Relaxed structures: R-3c TeO3(12-32) on P42/mnm TiO2(110)

1 cell of TeO3(12-32) on 3 of TiO2(110), with [2-201] along [1-11]; the film is strained by +3.0% and −3.4% in the plane and +0.7% along its normal. The learned potential PET-MAD placed the film on the substrate, for up to three pairs of terminations. DFT then relaxed up to 6 Å on each side of the interface, with the rest of the substrate held and the rest of the film rigid, and the same atoms of each slab alone.

The interface (144 O, 24 Te and 36 Ti atoms), relaxed in r2SCAN+rVV10:
204
Lattice="2.9574 6.4877 0 -5.9148 6.4877 0 0 0 53.76" pbc="T T F"
O -5.905 6.484 7.103
O -2.947 6.484 7.103
O 0.01 6.484 7.103
O -1.474 2.026 8.231
O -1.473 4.46 8.237
O 1.485 4.46 8.237
Ti -4.418 6.491 8.165
Ti -1.461 6.491 8.165
Ti 1.497 6.491 8.165
O -4.431 8.514 8.231
O -1.474 8.514 8.231
O -1.473 10.948 8.237
Ti -2.954 3.245 8.558
Ti 0.004 3.245 8.558
Ti -2.954 9.732 8.558
O 0 0.003 9.641
O -2.957 6.491 9.641
O 0 6.491 9.641
O 0 3.242 10.355
O -2.957 9.73 10.355
O 0 9.73 10.355
Ti -5.903 6.487 11.493
Ti -2.946 6.487 11.493
Ti 0.012 6.487 11.493
O -4.437 5.187 11.602
O -1.48 5.187 11.602
O 1.478 5.187 11.602
O -4.437 7.786 11.602
O -1.479 7.786 11.602
O 1.478 7.786 11.602
Ti -1.479 3.243 11.714
Ti 1.478 3.243 11.714
Ti -1.479 9.731 11.714
O -2.957 3.244 12.89
O 0 3.244 12.89
O -2.957 9.732 12.89
O 0 0 13.594
O -2.957 6.488 13.594
O 0 6.488 13.594
O -1.479 1.974 14.864
Ti -2.957 3.244 14.864
Ti 0 3.244 14.864
O -1.479 4.514 14.864
O 1.479 4.514 14.864
Ti -4.436 6.488 14.864
Ti -1.479 6.488 14.864
Ti 1.479 6.488 14.864
O -4.436 8.462 14.864
O -1.479 8.462 14.864
Ti -2.957 9.732 14.864
O -1.479 11.001 14.864
O 0 0 16.133
O -2.957 6.488 16.133
O 0 6.488 16.133
O -2.957 3.244 16.837
O 0 3.244 16.837
O -2.957 9.732 16.837
Ti 0 0 18.107
Ti -1.479 3.244 18.107
Ti 1.479 3.244 18.107
O -4.436 5.218 18.107
O -1.479 5.218 18.107
O 1.479 5.218 18.107
Ti -2.957 6.488 18.107
Ti 0 6.488 18.107
O -4.436 7.758 18.107
O -1.479 7.758 18.107
O 1.479 7.758 18.107
Ti -1.479 9.732 18.107
O -2.957 3.244 19.377
O 0 3.244 19.377
O -2.957 9.732 19.377
O 0 0 20.081
O -2.957 6.488 20.081
O 0 6.488 20.081
Ti -1.47 6.52 21.217
O -1.481 1.963 21.346
O -1.479 4.522 21.35
Ti -4.486 6.479 21.332
O -1.476 8.455 21.344
Ti -0.004 3.248 21.387
Ti -2.937 3.259 21.381
O 1.466 4.524 21.363
Ti 1.517 6.483 21.382
O -4.436 8.452 21.363
Ti -2.958 9.723 21.447
O -1.465 11.013 21.36
O -2.933 6.493 22.579
O -0.015 6.514 22.632
O -2.962 12.958 22.616
O -0.035 3.244 23.328
O -2.943 9.734 23.334
O 0.019 9.699 23.333
Ti -2.965 6.515 24.372
Ti -0.015 6.494 24.464
O -4.437 7.726 24.534
Ti 1.35 3.222 24.581
O -4.364 5.232 24.616
O 1.436 5.226 24.603
Ti -1.35 9.747 24.592
O -1.482 5.249 24.661
Ti 2.923 6.466 24.71
O -1.501 7.731 24.717
O 1.46 7.715 24.717
Ti -1.478 3.279 24.899
O 0.073 3.177 25.846
O -0.06 9.748 25.854
O -2.973 9.812 25.985
O -2.905 12.686 26.552
O -3.99 7.793 27.113
O -1.148 5.159 27.477
Te -2.915 9.248 27.793
O 0.929 7.249 27.946
O -1.465 8.171 27.917
Te -4.699 6.237 27.988
O -2.188 10.914 28.38
O -2.597 3.329 28.741
O -3.176 6.087 29.001
O 0.266 0.713 29.206
Te -1.566 4.866 29.203
Te 0.019 8.007 29.291
O -3.714 9.081 29.468
O -0.115 3.639 29.648
O -0.77 6.401 30.038
O 1.834 5.263 30.277
O -1.14 8.929 30.632
O 1.312 7.973 30.731
Te 1.261 3.55 30.931
Te -0.219 0.3 31.03
O -2.237 4.563 31.057
O -4.667 5.603 31.243
O 0.795 1.815 31.596
O -2.692 7.173 31.858
O -3.146 9.905 32.075
O 0.28 4.454 32.275
Te -3.182 5.433 32.462
Te -1.698 8.675 32.451
O 2.19 6.403 32.776
O -0.254 7.472 32.824
O -0.769 10.202 33.134
O -1.249 2.592 33.427
O -1.765 5.319 33.739
O -4.232 6.347 33.832
Te -0.3 4.119 34.061
Te 1.178 7.363 34.062
O -2.283 8.383 34.292
O 1.162 2.917 34.386
O 0.647 5.647 34.696
O -2.791 11.012 34.99
O -0.35 0.764 35.302
O 0.141 8.28 35.394
Te -4.799 6.051 35.624
Te -3.322 9.295 35.625
O -0.867 3.828 35.855
O -3.338 4.849 35.949
O -3.853 7.579 36.259
O -1.375 6.457 36.552
O -1.892 9.184 36.865
O 1.556 3.724 36.957
Te -1.906 4.74 37.187
Te -0.426 7.984 37.186
O -2.409 12.248 37.417
O 1.035 6.782 37.511
O -2.437 3.024 37.821
O 0.04 1.902 38.115
O -0.476 4.628 38.427
O -2.943 5.657 38.52
Te 0.989 3.428 38.749
Te 2.466 6.673 38.75
O -0.994 7.692 38.98
O -3.464 8.714 39.074
O 1.936 4.956 39.384
O -1.502 10.322 39.678
O -4.976 6.561 39.99
O 1.43 7.589 40.082
Te -3.518 5.358 40.324
Te -2.023 8.594 40.331
O 0.421 3.106 40.56
O -2.081 4.114 40.657
O -2.508 6.845 40.971
O -0.048 5.745 41.212
O -0.602 8.45 41.624
O -2.974 9.534 41.748
Te -0.62 4.043 41.871
Te 0.896 7.271 41.888
O -4.096 4.992 42.153
O 2.334 6.05 42.268
O -1.081 2.298 42.534
O -4.364 7.565 42.645
O 0.763 3.917 43.197
O -1.573 5.026 43.24
Te -5.059 5.957 43.495
Te -3.702 9.162 43.481
O 0.401 6.947 43.733
O -0.194 9.612 44.112
O -2.328 8.065 44.254
O -2.847 10.763 44.261
O 0.13 0.984 44.76
O -3.689 5.729 44.875
Te -2.142 4.592 45.026
Te -0.584 7.963 45.037
O -4.778 8.336 45.127
O -1.135 6.256 45.71
O 0.064 8.626 46.585

The strained slab of R-3c TeO3(12-32) alone (72 O and 24 Te atoms), relaxed in r2SCAN+rVV10:
96
Lattice="2.9574 6.4877 0 -5.9148 6.4877 0 0 0 33.6" pbc="T T F"
O -2.265 11.886 6.65
O -4.056 7.748 7.56
O -0.475 5.676 8.1
Te -4.605 6.049 8.199
Te -3.071 9.435 8.196
O -1.537 8.305 8.385
O 0.55 6.537 8.466
O -2.366 3.262 8.988
O -2.907 5.967 9.062
O -2.051 10.899 9.12
O -5.616 7.046 9.495
Te -0.159 8.057 9.724
Te -1.51 4.869 9.753
O -3.65 9.019 9.978
O -0.07 3.631 10.062
O -0.85 6.459 10.599
O 1.801 5.218 10.718
O 1.323 7.948 10.938
O -1.106 9.018 11.084
Te -0.199 0.26 11.319
Te 1.325 3.479 11.345
O -2.239 4.507 11.491
O -4.619 5.592 11.633
O 0.734 1.785 11.988
O -2.694 7.183 12.282
O -3.137 9.88 12.559
O 0.296 4.404 12.673
Te -3.185 5.436 12.884
Te -1.685 8.673 12.889
O 2.175 6.44 13.108
O -0.236 7.47 13.226
O -0.751 10.199 13.536
O -1.231 2.59 13.829
O -1.748 5.316 14.142
O -4.215 6.344 14.234
Te -0.283 4.116 14.463
Te 1.195 7.36 14.464
O -2.265 8.38 14.694
O 1.179 2.914 14.788
O 0.664 5.644 15.098
O -2.773 11.01 15.392
O -0.332 0.761 15.704
O 0.158 8.277 15.796
Te -4.782 6.048 16.026
Te -3.304 9.293 16.027
O -0.85 3.825 16.257
O -3.32 4.847 16.351
O -3.835 7.577 16.661
O -1.358 6.454 16.954
O -1.874 9.181 17.267
O 1.574 3.722 17.359
Te -1.889 4.737 17.589
Te -0.409 7.981 17.588
O -2.392 12.245 17.819
O 1.053 6.779 17.913
O -2.42 3.021 18.223
O 0.058 1.899 18.517
O -0.459 4.626 18.829
O -2.926 5.654 18.922
Te 1.006 3.426 19.151
Te 2.484 6.67 19.152
O -0.977 7.69 19.382
O -3.447 8.711 19.476
O 1.953 4.954 19.786
O -1.484 10.319 20.08
O -4.958 6.558 20.392
O 1.447 7.586 20.484
Te -3.501 5.355 20.726
Te -2.005 8.591 20.733
O 0.438 3.104 20.962
O -2.064 4.111 21.059
O -2.491 6.842 21.374
O -0.03 5.743 21.614
O -0.585 8.447 22.026
O -2.956 9.531 22.151
Te -0.602 4.041 22.274
Te 0.913 7.268 22.29
O -4.079 4.989 22.555
O 2.351 6.048 22.67
O -1.063 2.295 22.936
O -4.346 7.562 23.047
O 0.78 3.914 23.599
O -1.556 5.023 23.642
Te -5.041 5.954 23.897
Te -3.684 9.159 23.884
O 0.418 6.944 24.135
O -0.177 9.609 24.514
O -2.31 8.062 24.656
O -2.829 10.76 24.664
O 0.147 0.981 25.162
O -3.671 5.726 25.277
Te -2.125 4.589 25.428
Te -0.566 7.96 25.439
O -4.761 8.333 25.529
O -1.117 6.253 26.112
O 0.082 8.623 26.987
